Relaxed structures from a DFT study of an adlayer of CHC on Al/Ir-terminated IrAl(110)

They can include metastable forms and reference structures, such as a clean host or a free molecule. Learned potentials proposed many of the starting structures, and made any amorphous part.

A slab (Al32C8H4Ir32), relaxed in rev-vdW-DF2 with the first 32 atoms held:
76
Lattice="10.4141 0 0 -3.4714 9.8185 0 0 0 25" pbc="T T F"
Ir 0.868 1.227 6
Al 3.471 1.227 6
Ir 6.075 1.227 6
Al 8.678 1.227 6
Al 0 3.682 6
Ir 2.603 3.682 6
Al 5.207 3.682 6
Ir 7.81 3.682 6
Ir -0.868 6.136 6
Al 1.736 6.136 6
Ir 4.339 6.136 6
Al 6.943 6.136 6
Al -1.736 8.591 6
Ir 0.868 8.591 6
Al 3.471 8.591 6
Ir 6.075 8.591 6
Al 0 0 8.126
Ir 2.603 0 8.126
Al 5.207 0 8.126
Ir 7.81 0 8.126
Ir -0.868 2.455 8.126
Al 1.736 2.455 8.126
Ir 4.339 2.455 8.126
Al 6.943 2.455 8.126
Al -1.736 4.909 8.126
Ir 0.868 4.909 8.126
Al 3.471 4.909 8.126
Ir 6.075 4.909 8.126
Ir -2.603 7.364 8.126
Al 0 7.364 8.126
Ir 2.603 7.364 8.126
Al 5.207 7.364 8.126
Ir 6.109 1.204 10.217
Al 8.713 1.203 10.245
Ir 7.844 3.657 10.217
Ir -0.901 6.16 10.217
Al -1.77 8.615 10.245
Ir 0.834 8.613 10.217
Ir 0.874 1.235 10.264
Al 3.469 1.262 10.256
Al 0.034 3.691 10.256
Ir 2.608 3.688 10.252
Al 5.2 3.686 10.267
Al 1.742 6.131 10.267
Ir 4.333 6.128 10.252
Al 6.909 6.126 10.256
Al 3.474 8.555 10.256
Ir 6.068 8.58 10.264
Ir 2.587 0.019 12.347
Ir -0.843 2.445 12.347
Ir 4.306 2.482 12.322
Al 6.872 2.503 12.33
Ir 0.906 4.886 12.322
Ir 6.038 4.93 12.322
Al 8.678 4.908 12.319
Al 0.071 7.312 12.331
Ir 2.637 7.335 12.322
Ir 7.787 7.373 12.347
Al 1.736 9.816 12.319
Ir 4.357 9.798 12.347
Al 0 -0.001 12.491
Al 1.751 2.475 12.548
Al 5.192 7.341 12.547
Al 3.472 4.908 12.598
C 6.686 0.791 13.689
C 8.424 3.248 13.689
C -1.482 6.567 13.689
C 0.255 9.024 13.689
C 5.602 1.55 13.898
C 7.344 4.014 13.898
C -0.404 5.799 13.899
C 1.337 8.262 13.899
H 5.187 1.801 14.882
H 6.964 4.316 14.882
H -0.028 5.493 14.883
H 1.748 8.004 14.883

A slab (Al32C8H4Ir32), relaxed in rev-vdW-DF2 with the first 32 atoms held:
76
Lattice="10.4141 0 0 -3.4714 9.8185 0 0 0 25" pbc="T T F"
Ir 0.868 1.227 6
Al 3.471 1.227 6
Ir 6.075 1.227 6
Al 8.678 1.227 6
Al 0 3.682 6
Ir 2.603 3.682 6
Al 5.207 3.682 6
Ir 7.81 3.682 6
Ir -0.868 6.136 6
Al 1.736 6.136 6
Ir 4.339 6.136 6
Al 6.943 6.136 6
Al -1.736 8.591 6
Ir 0.868 8.591 6
Al 3.471 8.591 6
Ir 6.075 8.591 6
Al 0 0 8.126
Ir 2.603 0 8.126
Al 5.207 0 8.126
Ir 7.81 0 8.126
Ir -0.868 2.455 8.126
Al 1.736 2.455 8.126
Ir 4.339 2.455 8.126
Al 6.943 2.455 8.126
Al -1.736 4.909 8.126
Ir 0.868 4.909 8.126
Al 3.471 4.909 8.126
Ir 6.075 4.909 8.126
Ir -2.603 7.364 8.126
Al 0 7.364 8.126
Ir 2.603 7.364 8.126
Al 5.207 7.364 8.126
Al 3.464 1.22 10.242
Ir 6.103 1.198 10.234
Al 8.695 1.218 10.241
Ir 0.833 1.264 10.231
Ir 2.608 3.67 10.245
Al 1.724 6.106 10.244
Ir -0.902 6.17 10.231
Al -1.732 8.633 10.225
Ir 0.912 8.561 10.204
Al 3.498 8.579 10.225
Al 0.017 3.701 10.254
Al 5.191 3.669 10.293
Ir 7.802 3.684 10.259
Ir 4.342 6.123 10.268
Al 6.919 6.133 10.272
Ir 6.091 8.591 10.257
Ir 2.585 0.008 12.236
Ir -0.847 2.446 12.338
Ir 4.293 2.394 12.334
Ir 0.897 4.903 12.311
Ir 2.662 7.328 12.311
Ir 4.332 9.807 12.336
Al 6.853 2.464 12.364
Al -1.703 4.933 12.356
Ir 6.062 4.915 12.418
Ir -2.543 7.394 12.353
Al 0.126 7.473 12.414
Al 5.349 7.465 12.447
Al 1.603 9.694 12.428
Al 0.03 0.028 12.498
Al 3.392 4.702 12.53
Al 1.731 2.433 12.578
C 6.634 0.709 13.695
C 8.436 3.232 13.696
C -1.389 6.645 13.713
C 3.746 6.568 13.69
C 5.507 1.423 13.924
C 7.356 3.997 13.938
C -0.292 5.885 13.919
C 4.84 5.81 13.955
H 5.1 1.602 14.926
H 0.118 5.652 14.91
H 7.02 4.25 14.955
H 5.171 5.605 14.984

A slab (Al32C10H5Ir32), relaxed in rev-vdW-DF2 with the first 32 atoms held:
79
Lattice="10.4141 0 0 -3.4714 9.8185 0 0 0 25" pbc="T T F"
Ir 0.868 1.227 6
Al 3.471 1.227 6
Ir 6.075 1.227 6
Al 8.678 1.227 6
Al 0 3.682 6
Ir 2.603 3.682 6
Al 5.207 3.682 6
Ir 7.81 3.682 6
Ir -0.868 6.136 6
Al 1.736 6.136 6
Ir 4.339 6.136 6
Al 6.943 6.136 6
Al -1.736 8.591 6
Ir 0.868 8.591 6
Al 3.471 8.591 6
Ir 6.075 8.591 6
Al 0 0 8.126
Ir 2.603 0 8.126
Al 5.207 0 8.126
Ir 7.81 0 8.126
Ir -0.868 2.455 8.126
Al 1.736 2.455 8.126
Ir 4.339 2.455 8.126
Al 6.943 2.455 8.126
Al -1.736 4.909 8.126
Ir 0.868 4.909 8.126
Al 3.471 4.909 8.126
Ir 6.075 4.909 8.126
Ir -2.603 7.364 8.126
Al 0 7.364 8.126
Ir 2.603 7.364 8.126
Al 5.207 7.364 8.126
Ir 0.908 1.194 10.213
Al 3.481 1.226 10.221
Ir 6.072 1.248 10.238
Al 8.684 1.24 10.211
Al 5.208 3.679 10.235
Ir 7.771 3.704 10.223
Al 6.942 6.14 10.227
Al -1.737 8.584 10.229
Ir 6.08 8.593 10.242
Al -0.009 3.666 10.252
Ir 2.589 3.681 10.265
Ir -0.858 6.121 10.269
Al 1.738 6.131 10.299
Ir 4.336 6.144 10.265
Ir 0.886 8.585 10.262
Al 3.479 8.596 10.266
Ir 9.522 2.417 12.218
Ir 7.919 0.028 12.333
Ir 4.33 2.447 12.316
Ir 6.065 4.923 12.328
Ir -2.581 7.343 12.322
Ir -0.839 9.805 12.315
Al 5.349 0.106 12.394
Al 1.582 2.303 12.445
Ir 0.835 4.853 12.427
Al 3.407 4.95 12.372
Al 0.084 7.306 12.38
Ir 2.65 7.399 12.426
Al 8.605 4.714 12.451
Al 5.308 7.527 12.464
Al -3.426 9.815 12.515
Al 6.936 2.516 12.659
C 3.181 3.172 13.675
C 5.001 5.747 13.712
C -1.521 6.51 13.696
C 0.308 9.093 13.69
C 2.058 3.891 13.934
C 1.426 8.375 13.943
C 7.336 0.821 14.048
C -0.47 5.694 13.952
C 3.955 6.566 13.963
C 6.886 1.618 14.893
H 1.707 4.051 14.964
H -0.189 5.411 14.977
H 3.671 6.873 14.981
H 1.81 8.232 14.964
H 6.538 2.154 15.756

A slab (Al32C10H5Ir32), relaxed in rev-vdW-DF2 with the first 32 atoms held:
79
Lattice="10.4141 0 0 -3.4714 9.8185 0 0 0 25" pbc="T T F"
Ir 0.868 1.227 6
Al 3.471 1.227 6
Ir 6.075 1.227 6
Al 8.678 1.227 6
Al 0 3.682 6
Ir 2.603 3.682 6
Al 5.207 3.682 6
Ir 7.81 3.682 6
Ir -0.868 6.136 6
Al 1.736 6.136 6
Ir 4.339 6.136 6
Al 6.943 6.136 6
Al -1.736 8.591 6
Ir 0.868 8.591 6
Al 3.471 8.591 6
Ir 6.075 8.591 6
Al 0 0 8.126
Ir 2.603 0 8.126
Al 5.207 0 8.126
Ir 7.81 0 8.126
Ir -0.868 2.455 8.126
Al 1.736 2.455 8.126
Ir 4.339 2.455 8.126
Al 6.943 2.455 8.126
Al -1.736 4.909 8.126
Ir 0.868 4.909 8.126
Al 3.471 4.909 8.126
Ir 6.075 4.909 8.126
Ir -2.603 7.364 8.126
Al 0 7.364 8.126
Ir 2.603 7.364 8.126
Al 5.207 7.364 8.126
Ir 0.877 1.206 10.243
Al 8.688 1.245 10.224
Al -0.015 3.663 10.227
Ir 7.798 3.711 10.245
Ir -0.827 6.097 10.223
Al 6.973 6.163 10.229
Al -1.754 8.565 10.223
Ir 6.039 8.621 10.218
Al 3.475 1.235 10.267
Ir 6.078 1.233 10.258
Ir 2.607 3.671 10.254
Al 5.207 3.673 10.26
Al 1.748 6.148 10.257
Ir 4.346 6.144 10.255
Ir 0.867 8.582 10.263
Al 3.465 8.577 10.259
Ir -2.587 7.366 12.241
Ir 7.827 0.046 12.317
Ir -0.787 2.413 12.317
Ir 0.884 4.844 12.31
Ir 6.092 4.972 12.322
Ir -0.864 9.741 12.336
Ir 4.351 2.454 12.402
Al 7.01 2.612 12.41
Al 3.488 4.91 12.356
Ir 2.612 7.363 12.401
Al 1.745 9.817 12.37
Al 1.701 2.256 12.471
Al -0.073 7.171 12.455
Al 5.32 7.549 12.457
Al -3.452 9.788 12.53
Al -1.74 4.988 12.678
C 6.752 0.857 13.707
C 1.964 4.061 13.704
C 5.013 5.785 13.693
C 0.219 8.941 13.712
C 5.681 1.649 13.936
C 3.044 3.277 13.94
C 3.928 6.565 13.927
C 1.31 8.177 13.946
C 8.999 3.21 14.011
C 8.553 4.053 14.819
H 3.624 6.837 14.948
H 5.364 1.93 14.951
H 3.365 3.017 14.959
H 1.644 7.923 14.962
H 8.201 4.581 15.686

A slab (Al32C12H6Ir32), relaxed in rev-vdW-DF2 with the first 32 atoms held:
82
Lattice="10.4141 0 0 -3.4714 9.8185 0 0 0 25" pbc="T T F"
Ir 0.868 1.227 6
Al 3.471 1.227 6
Ir 6.075 1.227 6
Al 8.678 1.227 6
Al 0 3.682 6
Ir 2.603 3.682 6
Al 5.207 3.682 6
Ir 7.81 3.682 6
Ir -0.868 6.136 6
Al 1.736 6.136 6
Ir 4.339 6.136 6
Al 6.943 6.136 6
Al -1.736 8.591 6
Ir 0.868 8.591 6
Al 3.471 8.591 6
Ir 6.075 8.591 6
Al 0 0 8.126
Ir 2.603 0 8.126
Al 5.207 0 8.126
Ir 7.81 0 8.126
Ir -0.868 2.455 8.126
Al 1.736 2.455 8.126
Ir 4.339 2.455 8.126
Al 6.943 2.455 8.126
Al -1.736 4.909 8.126
Ir 0.868 4.909 8.126
Al 3.471 4.909 8.126
Ir 6.075 4.909 8.126
Ir -2.603 7.364 8.126
Al 0 7.364 8.126
Ir 2.603 7.364 8.126
Al 5.207 7.364 8.126
Ir 0.877 1.209 10.242
Al 8.697 1.235 10.225
Al -0.013 3.669 10.224
Ir 7.805 3.699 10.242
Ir -0.859 6.119 10.242
Al 6.961 6.144 10.225
Al -1.749 8.578 10.224
Ir 6.069 8.608 10.242
Al 3.479 1.236 10.255
Ir 6.08 1.231 10.253
Ir 2.611 3.67 10.255
Al 5.21 3.667 10.252
Al 1.743 6.145 10.255
Ir 4.345 6.14 10.253
Ir 0.876 8.579 10.255
Al 3.474 8.577 10.252
Ir 7.842 0.034 12.311
Ir -0.785 2.415 12.319
Ir 0.892 4.838 12.31
Ir 6.106 4.943 12.311
Ir -2.521 7.325 12.32
Ir -0.844 9.747 12.31
Ir 4.358 2.45 12.395
Al 7.019 2.592 12.4
Al 3.497 4.903 12.36
Ir 2.622 7.359 12.395
Al 5.283 7.502 12.4
Al 1.761 9.812 12.36
Al 1.713 2.259 12.456
Al -0.023 7.168 12.456
Al 0.019 0.034 12.669
Al -1.716 4.943 12.672
C 6.761 0.847 13.696
C 1.971 4.053 13.708
C 5.026 5.757 13.696
C 0.235 8.962 13.708
C 5.687 1.644 13.918
C 3.054 3.271 13.936
C 3.951 6.553 13.919
C 1.318 8.18 13.936
C 9.01 3.201 14.031
C 7.273 8.113 14.031
H 5.379 1.926 14.936
C 8.57 4.019 14.862
H 3.643 6.835 14.937
C 6.833 8.934 14.86
H 3.378 3.007 14.953
H 1.642 7.916 14.953
H 8.213 4.566 15.716
H 6.476 9.484 15.71

A slab (Al32C12H6Ir32), relaxed in rev-vdW-DF2 with the first 32 atoms held:
82
Lattice="10.4141 0 0 -3.4714 9.8185 0 0 0 25" pbc="T T F"
Ir 0.868 1.227 6
Al 3.471 1.227 6
Ir 6.075 1.227 6
Al 8.678 1.227 6
Al 0 3.682 6
Ir 2.603 3.682 6
Al 5.207 3.682 6
Ir 7.81 3.682 6
Ir -0.868 6.136 6
Al 1.736 6.136 6
Ir 4.339 6.136 6
Al 6.943 6.136 6
Al -1.736 8.591 6
Ir 0.868 8.591 6
Al 3.471 8.591 6
Ir 6.075 8.591 6
Al 0 0 8.126
Ir 2.603 0 8.126
Al 5.207 0 8.126
Ir 7.81 0 8.126
Ir -0.868 2.455 8.126
Al 1.736 2.455 8.126
Ir 4.339 2.455 8.126
Al 6.943 2.455 8.126
Al -1.736 4.909 8.126
Ir 0.868 4.909 8.126
Al 3.471 4.909 8.126
Ir 6.075 4.909 8.126
Ir -2.603 7.364 8.126
Al 0 7.364 8.126
Ir 2.603 7.364 8.126
Al 5.207 7.364 8.126
Ir 0.88 1.207 10.234
Al 3.471 1.227 10.216
Ir 6.063 1.247 10.234
Al 8.679 1.227 10.211
Al 0.001 3.684 10.246
Al 5.22 3.681 10.235
Ir 7.806 3.683 10.242
Al 6.943 6.137 10.232
Al -1.749 8.593 10.235
Al 3.471 8.589 10.246
Ir 6.079 8.59 10.242
Ir 2.591 3.687 10.257
Ir -0.864 6.13 10.267
Al 1.736 6.137 10.285
Ir 4.335 6.143 10.267
Ir 0.88 8.586 10.257
Ir 7.886 0.007 12.294
Ir 9.471 2.447 12.293
Ir 4.326 2.457 12.306
Ir 6.065 4.921 12.333
Ir -2.594 7.352 12.333
Ir -0.854 9.817 12.306
Al 5.328 0.116 12.397
Al 1.615 2.339 12.397
Ir 0.832 4.879 12.409
Al 3.409 4.956 12.371
Al 0.063 7.318 12.371
Ir 2.64 7.395 12.409
Al 8.589 4.75 12.46
Al 5.297 7.524 12.46
Al 6.914 2.51 12.679
Al -3.443 9.764 12.679
C 3.175 3.182 13.671
C 4.997 5.75 13.717
C -1.525 6.523 13.717
C 0.296 9.091 13.671
C 2.061 3.919 13.912
C 1.41 8.354 13.913
C 7.207 0.723 14.015
C -0.263 1.733 14.015
C -0.472 5.709 13.955
C 3.944 6.564 13.955
C 0.247 0.974 14.862
C 6.699 1.483 14.861
H 1.694 4.074 14.938
H 1.777 8.2 14.939
H -0.178 5.399 14.969
H 3.65 6.875 14.969
H 0.656 0.474 15.719
H 6.291 1.985 15.719

A slab (Al32C14H7Ir32), relaxed in rev-vdW-DF2 with the first 32 atoms held:
85
Lattice="10.4141 0 0 -3.4714 9.8185 0 0 0 25" pbc="T T F"
Ir 0.868 1.227 6
Al 3.471 1.227 6
Ir 6.075 1.227 6
Al 8.678 1.227 6
Al 0 3.682 6
Ir 2.603 3.682 6
Al 5.207 3.682 6
Ir 7.81 3.682 6
Ir -0.868 6.136 6
Al 1.736 6.136 6
Ir 4.339 6.136 6
Al 6.943 6.136 6
Al -1.736 8.591 6
Ir 0.868 8.591 6
Al 3.471 8.591 6
Ir 6.075 8.591 6
Al 0 0 8.126
Ir 2.603 0 8.126
Al 5.207 0 8.126
Ir 7.81 0 8.126
Ir -0.868 2.455 8.126
Al 1.736 2.455 8.126
Ir 4.339 2.455 8.126
Al 6.943 2.455 8.126
Al -1.736 4.909 8.126
Ir 0.868 4.909 8.126
Al 3.471 4.909 8.126
Ir 6.075 4.909 8.126
Ir -2.603 7.364 8.126
Al 0 7.364 8.126
Ir 2.603 7.364 8.126
Al 5.207 7.364 8.126
Ir 0.885 1.215 10.243
Al 3.482 1.238 10.248
Al 8.706 1.219 10.215
Al 0.017 3.659 10.215
Al 5.212 3.665 10.245
Ir 7.811 3.681 10.227
Al 1.768 6.132 10.24
Al 6.96 6.137 10.245
Al -1.742 8.577 10.248
Ir 0.885 8.579 10.247
Al 3.486 8.562 10.24
Ir 6.076 1.238 10.263
Ir 2.625 3.657 10.261
Ir -0.877 6.132 10.264
Ir 4.359 6.123 10.269
Ir 6.106 8.579 10.261
Ir -0.799 2.406 12.334
Ir 0.891 4.858 12.275
Ir 6.097 4.894 12.327
Ir -0.836 9.796 12.307
Ir 4.395 9.814 12.275
Ir 4.412 2.409 12.432
Al 7.055 2.547 12.434
Al 3.409 4.827 12.41
Al 8.628 4.773 12.434
Ir -2.536 7.311 12.432
Al 0.046 7.304 12.365
Ir 2.641 7.337 12.388
Al 5.263 7.45 12.41
Al 1.807 9.795 12.365
Al 0.056 0.048 12.534
Al 1.709 2.386 12.534
C 6.836 0.787 13.708
C -0.199 5.566 13.708
C 4.99 5.676 13.707
C 0.264 9.018 13.706
C 3.9 6.447 13.933
C 1.356 8.246 13.915
C 5.792 1.603 13.955
C 3.267 2.891 14.002
C -1.316 6.278 13.955
C 7.041 8.229 14.002
C 9.249 2.665 14.285
C 2.429 3.021 14.9
H 3.556 6.691 14.949
H 1.704 7.999 14.93
C 6.639 8.976 14.901
H 5.48 1.909 14.96
H -1.708 6.47 14.96
C 9.033 2.818 15.484
H 1.672 3.188 15.646
H 6.23 9.633 15.647
H 8.81 2.976 16.52

A slab (Al32C14H7Ir32), relaxed in rev-vdW-DF2 with the first 32 atoms held:
85
Lattice="10.4141 0 0 -3.4714 9.8185 0 0 0 25" pbc="T T F"
Ir 0.868 1.227 6
Al 3.471 1.227 6
Ir 6.075 1.227 6
Al 8.678 1.227 6
Al 0 3.682 6
Ir 2.603 3.682 6
Al 5.207 3.682 6
Ir 7.81 3.682 6
Ir -0.868 6.136 6
Al 1.736 6.136 6
Ir 4.339 6.136 6
Al 6.943 6.136 6
Al -1.736 8.591 6
Ir 0.868 8.591 6
Al 3.471 8.591 6
Ir 6.075 8.591 6
Al 0 0 8.126
Ir 2.603 0 8.126
Al 5.207 0 8.126
Ir 7.81 0 8.126
Ir -0.868 2.455 8.126
Al 1.736 2.455 8.126
Ir 4.339 2.455 8.126
Al 6.943 2.455 8.126
Al -1.736 4.909 8.126
Ir 0.868 4.909 8.126
Al 3.471 4.909 8.126
Ir 6.075 4.909 8.126
Ir -2.603 7.364 8.126
Al 0 7.364 8.126
Ir 2.603 7.364 8.126
Al 5.207 7.364 8.126
Ir 0.867 1.228 10.228
Al 3.488 1.204 10.215
Al 8.683 1.211 10.245
Al 0.017 3.683 10.245
Al 5.24 3.678 10.239
Al 1.729 6.123 10.248
Ir 4.356 6.124 10.247
Al 6.957 6.107 10.239
Al -1.709 8.583 10.215
Ir 0.885 8.579 10.243
Al 3.482 8.602 10.248
Ir 6.096 1.202 10.261
Ir 2.594 3.677 10.264
Ir 7.83 3.668 10.269
Ir -0.837 6.125 10.261
Ir 6.076 8.602 10.263
Ir -0.846 2.439 12.327
Ir 4.363 2.403 12.275
Ir 2.635 7.341 12.307
Ir -2.547 7.359 12.275
Ir -0.797 9.769 12.331
Al 0.112 0.092 12.436
Al 1.686 2.318 12.436
Al 6.88 2.373 12.409
Al 3.517 4.85 12.364
Ir 0.935 4.857 12.432
Ir 6.112 4.883 12.387
Al -1.679 4.995 12.409
Al 5.278 7.341 12.364
Ir 4.411 9.773 12.432
Al 0.055 7.412 12.535
Al 1.708 9.75 12.536
C 3.273 3.113 13.708
C 8.461 3.221 13.706
C 3.735 6.563 13.706
C 6.834 8.15 13.708
C 7.371 3.992 13.932
C 4.827 5.792 13.915
C 6.739 0.439 14.003
C 2.156 3.826 13.954
C 0.096 5.773 14.002
C 5.79 8.964 13.954
C 2.274 0.233 14.272
C 5.903 0.572 14.902
H 7.027 4.236 14.948
H 5.176 5.545 14.929
C -0.309 6.516 14.902
H 1.765 4.019 14.959
H 5.477 9.269 14.959
C 2.031 0.404 15.465
H 5.15 0.745 15.651
H -0.724 7.168 15.65
H 1.789 0.575 16.494

A slab (Al32C14H7Ir32), relaxed in rev-vdW-DF2 with the first 32 atoms held:
85
Lattice="10.4141 0 0 -3.4714 9.8185 0 0 0 25" pbc="T T F"
Ir 0.868 1.227 6
Al 3.471 1.227 6
Ir 6.075 1.227 6
Al 8.678 1.227 6
Al 0 3.682 6
Ir 2.603 3.682 6
Al 5.207 3.682 6
Ir 7.81 3.682 6
Ir -0.868 6.136 6
Al 1.736 6.136 6
Ir 4.339 6.136 6
Al 6.943 6.136 6
Al -1.736 8.591 6
Ir 0.868 8.591 6
Al 3.471 8.591 6
Ir 6.075 8.591 6
Al 0 0 8.126
Ir 2.603 0 8.126
Al 5.207 0 8.126
Ir 7.81 0 8.126
Ir -0.868 2.455 8.126
Al 1.736 2.455 8.126
Ir 4.339 2.455 8.126
Al 6.943 2.455 8.126
Al -1.736 4.909 8.126
Ir 0.868 4.909 8.126
Al 3.471 4.909 8.126
Ir 6.075 4.909 8.126
Ir -2.603 7.364 8.126
Al 0 7.364 8.126
Ir 2.603 7.364 8.126
Al 5.207 7.364 8.126
Ir 0.885 1.215 10.247
Al 3.486 1.198 10.24
Al 8.671 1.214 10.248
Al 0.011 3.693 10.248
Al 5.234 3.674 10.215
Ir 7.828 3.67 10.243
Al 1.74 6.12 10.245
Ir 4.339 6.136 10.228
Al 6.959 6.114 10.215
Al -1.703 8.587 10.239
Al 3.488 8.592 10.245
Ir 6.106 1.216 10.261
Ir 2.604 3.693 10.264
Ir -0.847 6.111 10.261
Ir 0.887 8.578 10.269
Ir 6.065 8.587 10.263
Ir -0.836 2.432 12.307
Ir 4.395 2.45 12.275
Ir 6.144 4.86 12.332
Ir -2.58 7.313 12.275
Ir 2.625 7.348 12.327
Al 5.263 0.086 12.409
Al 1.807 2.432 12.364
Ir 0.94 4.864 12.432
Al 3.583 5.002 12.436
Al 5.157 7.228 12.435
Al -0.063 7.282 12.409
Al -3.426 9.759 12.364
Ir -0.831 9.792 12.388
Ir 4.406 9.766 12.432
Al 6.998 2.503 12.534
Al 8.651 4.841 12.535
C 0.264 1.654 13.706
C 3.363 3.241 13.708
C 6.744 8.022 13.708
C 1.519 8.131 13.706
C 1.355 0.882 13.915
C 0.428 8.902 13.932
C 7.039 0.865 14.002
C 2.319 4.056 13.954
C -0.205 5.348 14.002
C 5.627 8.734 13.954
C 5.76 5.132 14.278
H 1.704 0.636 14.93
C 6.635 1.611 14.9
C -1.044 5.48 14.9
H 0.084 9.145 14.948
H 2.007 4.361 14.959
H 5.235 8.927 14.959
C 5.529 5.295 15.474
H 6.222 2.267 15.646
H -1.8 5.651 15.645
H 5.295 5.46 16.506

A slab (Al32C16H8Ir32), relaxed in rev-vdW-DF2 with the first 32 atoms held:
88
Lattice="10.4141 0 0 -3.4714 9.8185 0 0 0 25" pbc="T T F"
Ir 0.868 1.227 6
Al 3.471 1.227 6
Ir 6.075 1.227 6
Al 8.678 1.227 6
Al 0 3.682 6
Ir 2.603 3.682 6
Al 5.207 3.682 6
Ir 7.81 3.682 6
Ir -0.868 6.136 6
Al 1.736 6.136 6
Ir 4.339 6.136 6
Al 6.943 6.136 6
Al -1.736 8.591 6
Ir 0.868 8.591 6
Al 3.471 8.591 6
Ir 6.075 8.591 6
Al 0 0 8.126
Ir 2.603 0 8.126
Al 5.207 0 8.126
Ir 7.81 0 8.126
Ir -0.868 2.455 8.126
Al 1.736 2.455 8.126
Ir 4.339 2.455 8.126
Al 6.943 2.455 8.126
Al -1.736 4.909 8.126
Ir 0.868 4.909 8.126
Al 3.471 4.909 8.126
Ir 6.075 4.909 8.126
Ir -2.603 7.364 8.126
Al 0 7.364 8.126
Ir 2.603 7.364 8.126
Al 5.207 7.364 8.126
Al 3.471 1.227 10.237
Al 8.678 1.227 10.237
Al 0 3.682 10.237
Al 5.207 3.682 10.237
Al 1.735 6.137 10.237
Al 6.943 6.137 10.237
Al -1.736 8.591 10.237
Al 3.471 8.591 10.237
Ir 0.873 1.224 10.263
Ir 6.07 1.231 10.263
Ir 2.598 3.685 10.263
Ir 7.815 3.678 10.263
Ir -0.873 6.14 10.263
Ir 4.344 6.133 10.263
Ir 0.873 8.588 10.263
Ir 6.07 8.595 10.263
Ir 2.586 0.012 12.34
Ir 4.356 2.442 12.34
Ir 9.528 2.467 12.34
Ir 0.885 4.897 12.34
Ir 6.057 4.922 12.34
Ir -2.586 7.352 12.34
Ir 2.586 7.376 12.34
Ir 4.356 9.806 12.34
Al 0 0 12.412
Al 5.207 0 12.413
Al 1.735 2.455 12.412
Al 6.942 2.455 12.412
Al -1.736 4.91 12.412
Al 3.471 4.909 12.411
Al 0 7.364 12.412
Al 5.207 7.364 12.412
C 6.735 0.76 13.824
C 0.206 1.695 13.825
C 3.264 3.215 13.825
C 7.15 4.15 13.825
C -0.207 5.669 13.825
C 3.678 6.604 13.825
C 6.735 8.124 13.825
C 0.207 9.058 13.824
C 1.281 0.935 13.978
C 5.66 1.52 13.977
C 8.225 3.39 13.978
C 2.189 3.974 13.977
C 4.753 5.844 13.978
C -1.281 6.43 13.978
C 1.283 8.299 13.976
C 5.66 8.883 13.977
H 1.749 0.604 14.907
H 5.193 1.851 14.907
H 8.693 3.059 14.907
H 1.721 4.304 14.907
H 5.221 5.513 14.907
H -1.75 6.76 14.907
H 1.75 7.969 14.906
H 5.192 9.213 14.907

A slab (Al32C16H8Ir32), relaxed in rev-vdW-DF2 with the first 32 atoms held:
88
Lattice="10.4141 0 0 -3.4714 9.8185 0 0 0 25" pbc="T T F"
Ir 0.868 1.227 6
Al 3.471 1.227 6
Ir 6.075 1.227 6
Al 8.678 1.227 6
Al 0 3.682 6
Ir 2.603 3.682 6
Al 5.207 3.682 6
Ir 7.81 3.682 6
Ir -0.868 6.136 6
Al 1.736 6.136 6
Ir 4.339 6.136 6
Al 6.943 6.136 6
Al -1.736 8.591 6
Ir 0.868 8.591 6
Al 3.471 8.591 6
Ir 6.075 8.591 6
Al 0 0 8.126
Ir 2.603 0 8.126
Al 5.207 0 8.126
Ir 7.81 0 8.126
Ir -0.868 2.455 8.126
Al 1.736 2.455 8.126
Ir 4.339 2.455 8.126
Al 6.943 2.455 8.126
Al -1.736 4.909 8.126
Ir 0.868 4.909 8.126
Al 3.471 4.909 8.126
Ir 6.075 4.909 8.126
Ir -2.603 7.364 8.126
Al 0 7.364 8.126
Ir 2.603 7.364 8.126
Al 5.207 7.364 8.126
Al 3.479 1.217 10.218
Al 5.205 3.679 10.207
Al 1.727 6.131 10.236
Ir 4.344 6.133 10.217
Al 6.945 6.139 10.207
Al -1.723 8.587 10.218
Ir 0.876 8.586 10.224
Al 3.473 8.601 10.236
Ir 0.855 1.236 10.259
Ir 6.085 1.214 10.258
Al 8.676 1.229 10.265
Al -0.003 3.683 10.265
Ir 2.58 3.69 10.278
Ir 7.823 3.673 10.277
Ir -0.851 6.131 10.258
Ir 6.059 8.611 10.278
Ir 2.6 0.003 12.321
Ir 4.342 2.455 12.27
Ir 6.031 4.94 12.278
Ir -2.603 7.361 12.27
Ir 2.525 7.419 12.288
Al 6.863 2.368 12.423
Ir 9.478 2.503 12.422
Ir 0.914 4.895 12.41
Al -1.681 5.014 12.423
Al 3.515 5.039 12.444
Al 5.1 7.279 12.444
Ir 4.368 9.779 12.41
Al 0.065 0.084 12.472
Al 1.678 2.365 12.472
Al -0.006 7.436 12.543
Al 1.665 9.8 12.543
C 3.292 3.235 13.673
C 7.103 4.182 13.674
C 6.726 8.09 13.673
C 8.18 3.42 13.936
C 2.21 4 13.927
C 5.643 8.856 13.927
C 6.752 0.556 13.986
C -0.009 5.722 13.986
C 0.021 1.826 14.057
C 3.2 6.942 14.113
C -0.624 9.646 14.291
H 8.531 3.173 14.944
H 1.878 4.264 14.937
H 5.284 9.081 14.937
C 6.093 0.804 14.998
C -0.463 6.261 14.998
C 0.397 1.561 15.198
C 3.662 6.615 15.206
C -0.46 9.53 15.504
H 5.453 1.064 15.818
H -0.921 6.777 15.818
H 0.832 1.253 16.127
H 4.064 6.332 16.158
H -0.309 9.424 16.559
